Relaxed surfaces of TaOs2Ti2Au2 (I4/mmm)

Miller indices refer to the conventional cell with roughly a = 3.1 Å, c = 22.7 Å. A slab's termination, or an adsorbate's site, needn't be the most stable one. Unless it was free, the lattice is the bulk crystal's, which may come from another functional.

A (001) slab (2 Au, 2 Os, 1 Ta and 2 Ti atoms), relaxed in r2SCAN:
7
Lattice="3.2041 0 0 0 3.2041 0 0 0 24.0089" pbc="T T F"
Au 0 0 7.209
Ti 1.602 1.602 8.836
Os 0 0 10.452
Ta 1.602 1.602 12.004
Os 0 0 13.557
Ti 1.602 1.602 15.173
Au 0 0 16.8
